Relaxed crystal structures

LaRu2Al2B (P4/mmm), relaxed in PBE:
{"group": "P4/mmm", "cell": {"a": 4.226, "c": 5.68}, "sites": [["La", "1a", 0, 0, 0], ["Ru", "2e", 0, 0.5, 0.5], ["Al", "2h", 0.5, 0.5, 0.246], ["B", "1b", 0, 0, 0.5]]}

LaAl2Si2 (P-3m1), relaxed in PBE:
{"group": "P-3m1", "cell": {"a": 4.247, "c": 7.001}, "sites": [["La", "1a", 0, 0, 0], ["Al", "2d", "1/3", "2/3", 0.6371], ["Si", "2d", "1/3", "2/3", 0.2728]]}

LaCuAl3 (I4mm), relaxed in PBE:
{"group": "I4mm", "cell": {"a": 4.295, "c": 10.733}, "sites": [["La", "2a", 0, 0, 0], ["Cu", "2a", 0, 0, 0.6341], ["Al", "2a", 0, 0, 0.4068], ["Al", "4b", 0, 0.5, 0.2505]]}

La3Al4B12 (I4/mmm), relaxed in PBE:
{"group": "I4/mmm", "cell": {"a": 4.194, "c": 28.062}, "sites": [["La", "2a", 0, 0, 0], ["La", "4e", 0, 0, 0.1421], ["B", "4e", 0, 0, 0.4704], ["B", "16n", 0, 0.3, 0.4259], ["B", "4e", 0, 0, 0.381], ["Al", "4e", 0, 0, 0.3058], ["Al", "4d", 0, 0.5, 0.25]]}

LaFe2Al2B (P4/mmm), relaxed in PBE:
{"group": "P4/mmm", "cell": {"a": 4.005, "c": 5.712}, "sites": [["La", "1a", 0, 0, 0], ["Fe", "2e", 0, 0.5, 0.5], ["Al", "2h", 0.5, 0.5, 0.2551], ["B", "1b", 0, 0, 0.5]]}

LaMn2Al2B (P4/mmm), relaxed in PBE:
{"group": "P4/mmm", "cell": {"a": 4.066, "c": 5.81}, "sites": [["La", "1a", 0, 0, 0], ["Mn", "2e", 0, 0.5, 0.5], ["Al", "2h", 0.5, 0.5, 0.2466], ["B", "1b", 0, 0, 0.5]]}

LaMn2Al2B (P4/mmm), no spin, relaxed in PBE:
{"group": "P4/mmm", "cell": {"a": 4.058, "c": 5.722}, "sites": [["La", "1a", 0, 0, 0], ["Mn", "2e", 0, 0.5, 0.5], ["Al", "2h", 0.5, 0.5, 0.2513], ["B", "1b", 0, 0, 0.5]]}

La3Al4B12 (P4/mmm), relaxed in PBE:
{"group": "P4/mmm", "cell": {"a": 4.179, "c": 14.191}, "sites": [["La", "1a", 0, 0, 0], ["La", "2g", 0, 0, 0.2839], ["B", "2h", 0.5, 0.5, 0.0585], ["B", "8t", 0.2, 0.5, 0.1466], ["B", "2h", 0.5, 0.5, 0.2356], ["Al", "2h", 0.5, 0.5, 0.3842], ["Al", "2e", 0, 0.5, 0.5]]}

Ca2LaAl4B12 (P4/mmm), relaxed in PBE:
{"group": "P4/mmm", "cell": {"a": 4.148, "c": 14.283}, "sites": [["La", "1a", 0, 0, 0], ["Ca", "2g", 0, 0, 0.2738], ["B", "2h", 0.5, 0.5, 0.0583], ["B", "8t", 0.2006, 0.5, 0.1462], ["B", "2h", 0.5, 0.5, 0.2341], ["Al", "2h", 0.5, 0.5, 0.382], ["Al", "2e", 0, 0.5, 0.5]]}

LiLaAl2B6 (I4/mmm), relaxed in PBE:
{"group": "I4/mmm", "cell": {"a": 4.23, "c": 28.1}, "sites": [["Li", "4c", 0, 0.5, 0], ["La", "4e", 0, 0, 0.145], ["B", "4e", 0, 0, 0.469], ["B", "16n", 0, 0.2989, 0.4244], ["B", "4e", 0, 0, 0.3804], ["Al", "4e", 0, 0, 0.305], ["Al", "4d", 0, 0.5, 0.25]]}

LaNi2Al5 (Immm), relaxed in PBE:
{"group": "Immm", "cell": {"a": 7.05, "b": 9.723, "c": 4.031}, "sites": [["La", "2a", 0, 0, 0], ["Ni", "4h", 0, 0.2643, 0.5], ["Al", "2b", 0, 0.5, 0.5], ["Al", "8n", 0.1896, 0.3403, 0]]}

LaSc2Al6 (I41/amd), relaxed in PBE:
{"group": "I4_1/amd", "origin": 1, "cell": {"a": 5.501, "c": 23.567}, "sites": [["La", "4a", 0, 0, 0], ["Sc", "8e", 0, 0, 0.3354], ["Al", "8c", 0, 0.25, 0.125], ["Al", "16h", 0, 0.2445, 0.4563]]}
